Relaxed surfaces of BiGaO3 (Cm)

Miller indices refer to the conventional cell with roughly a = 5.3 Å, b = 5.2 Å, c = 4.7 Å, beta = 91.8°. A slab's termination, or an adsorbate's site, needn't be the most stable one. Unless it was free, the lattice is the bulk crystal's, which may come from another functional.

A (110) slab (4 Bi, 4 Ga and 12 O atoms), relaxed in r2SCAN with the first 10 atoms held:
20
Lattice="3.7079 0 0 -0.1644 4.7395 0 0 0 27.4286" pbc="T T F"
Ga 1.594 2.775 10.936
O 1.557 0.953 11.036
O 3.427 3.424 10.957
Bi 0.003 0.165 12.611
O 1.542 3.488 12.787
Ga 1.577 2.903 14.641
O 1.54 1.081 14.741
O 3.409 3.552 14.662
Bi 3.693 0.293 16.316
O 1.525 3.616 16.493
O 3.471 3.132 7.143
O 1.689 0.734 7.413
Ga 1.637 2.529 7.364
Bi 3.508 4.735 8.709
O 1.565 3.303 9.073
Ga 1.568 3.053 18.376
O 3.399 3.694 18.403
O 1.471 1.229 18.528
Bi 0.076 0.334 20.011
O 1.546 3.748 20.232

A (010) slab (12 Bi, 12 Ga and 36 O atoms), relaxed in r2SCAN:
60
Lattice="5.2561 0 0 -0.4639 9.4734 0 0 0 30.1852" pbc="T T F"
O 0.265 1.503 7.196
O 4.503 6.348 7.367
Bi 2.985 5.045 7.761
Bi 2.021 0.632 7.917
Ga 4.983 2.214 8.777
O 4.293 3.886 8.839
Ga 0.204 6.847 8.832
O 0.51 8.633 8.873
O 1.85 6.045 9.346
O 1.462 1.987 9.524
O 3.918 1.178 9.882
O 4.389 6.4 10.27
Ga 2.676 1.982 11.075
Ga 2.667 6.587 11.103
Bi -0.195 4.489 11.327
Bi 4.673 9.185 11.264
O 2.9 3.74 11.523
O 2.606 8.373 11.499
O 1.467 1.201 12.293
O 1.32 5.895 12.259
O 4.094 1.225 12.536
O 3.919 5.878 12.653
O 0.212 3.72 13.525
O -0.059 8.471 13.488
Bi 2.131 9.321 13.642
Bi 2.416 4.534 13.678
Ga 0.101 1.906 13.801
Ga -0.093 6.678 13.842
O 1.422 6.194 14.843
O 1.555 1.401 14.918
O 4.183 1.401 15.267
O 4.05 6.194 15.342
Ga 2.535 6.678 16.343
Ga 2.729 1.906 16.384
Bi -0.212 4.534 16.507
Bi 4.759 9.321 16.543
O 2.84 3.72 16.66
O 2.569 8.471 16.697
O 1.291 5.878 17.532
O 1.466 1.225 17.649
O 4.095 1.201 17.893
O 3.948 5.895 17.926
O 0.272 3.74 18.662
O -0.022 8.373 18.686
Bi 2.433 4.489 18.858
Bi 2.045 9.185 18.921
Ga 0.048 1.982 19.11
Ga 0.039 6.587 19.082
O 1.761 6.4 19.916
O 1.29 1.178 20.303
O 4.09 1.987 20.661
O 4.478 6.045 20.839
O 1.665 3.886 21.346
O 3.138 8.633 21.312
Ga 2.355 2.214 21.408
Ga 2.832 6.847 21.353
Bi 4.649 0.632 22.268
Bi 0.357 5.045 22.424
O 1.875 6.348 22.818
O 2.893 1.503 22.989

A (11-2) slab (12 Bi, 12 Ga and 36 O atoms), relaxed in r2SCAN with the first 26 atoms held:
60
Lattice="7.4158 0 0 -0.1294 8.6619 0 0 0 26.7664" pbc="T T F"
O 3.427 0.036 11.331
O 7.135 0.036 11.331
O 1.41 4.246 11.285
O 5.118 4.246 11.285
Bi 3.564 2.491 11.426
Bi 7.272 2.491 11.426
O 1.413 7.164 12.333
O 5.121 7.164 12.333
Ga 1.448 5.275 12.792
Ga 5.155 5.275 12.792
O 1.393 1.142 13.313
O 5.101 1.142 13.313
O 3.28 5.593 13.359
O 6.988 5.593 13.359
Bi 3.417 8.049 13.454
Bi 7.125 8.049 13.454
O 1.395 4.06 14.36
O 5.103 4.06 14.36
Ga 1.43 2.171 14.819
Ga 5.138 2.171 14.819
O 1.246 6.7 15.34
O 4.954 6.7 15.34
O 3.262 2.489 15.386
O 6.97 2.489 15.386
Bi 3.4 4.944 15.481
Bi 7.107 4.944 15.481
Bi 0.178 0.058 7.374
O 1.549 1.545 7.392
O 5.918 1.235 7.643
O 5.468 4.535 8.244
O 1.647 4.646 8.255
Ga 5.453 2.627 8.691
Ga 1.707 2.791 8.676
O 1.055 7.615 9.1
O 3.557 3.019 9.265
O 7.233 3.1 9.383
Bi 0.067 5.384 9.398
Bi 3.95 5.415 9.356
O 5.299 7.124 9.373
O 5.31 1.596 10.414
O 1.616 1.656 10.396
Ga 1.441 8.425 10.702
Ga 5.187 8.352 10.697
O 5.049 1 16.444
O 1.466 0.951 16.452
Ga 1.242 7.684 16.878
Ga 5.011 7.711 16.867
O 1.467 3.513 17.341
O 6.818 8.157 17.255
Bi 6.978 1.691 17.414
O 4.927 3.599 17.365
Bi 3.24 1.997 17.486
O 3.166 8.003 17.542
O 1.273 6.493 18.401
O 4.977 6.454 18.481
Ga 5.466 4.721 18.654
Ga 1.246 4.64 18.77
O 6.993 4.257 19.453
Bi 3.105 6.919 19.464
O 2.951 4.801 19.569

A (021) slab (6 Bi, 6 Ga and 18 O atoms), relaxed in r2SCAN with the first 10 atoms held:
30
Lattice="5.2561 0 0 2.3961 5.4109 0 0 0 27.1975" pbc="T T F"
Bi 2.425 2.915 11.809
O 4.618 3.652 12.217
O 0.914 1.03 12.28
O 3.542 1.045 12.253
Ga 4.67 5.249 13.098
Bi 5.053 1.651 14.099
O 1.99 2.388 14.506
O 3.31 5.192 14.543
O 5.938 5.177 14.57
Ga 2.042 3.984 15.388
Bi 2.401 5.372 7.437
O 3.522 3.614 7.709
O 6.244 3.651 7.701
O 2.116 0.733 7.867
Ga 2.234 2.432 8.521
Bi 4.957 4.3 9.267
O 7.364 5.263 9.596
O 3.551 2.384 10.017
O 6.25 2.461 10.051
Ga 4.943 1.283 10.746
Bi 2.394 0.419 16.316
O 3.249 3.945 16.918
O 5.91 3.983 16.872
O 4.566 1.163 17.024
Ga 4.652 2.819 17.856
Bi 2.089 4.656 18.632
O 4.409 5.356 18.971
O 5.985 2.789 19.208
Ga 2.068 1.633 19.345
O 3.375 2.831 19.294
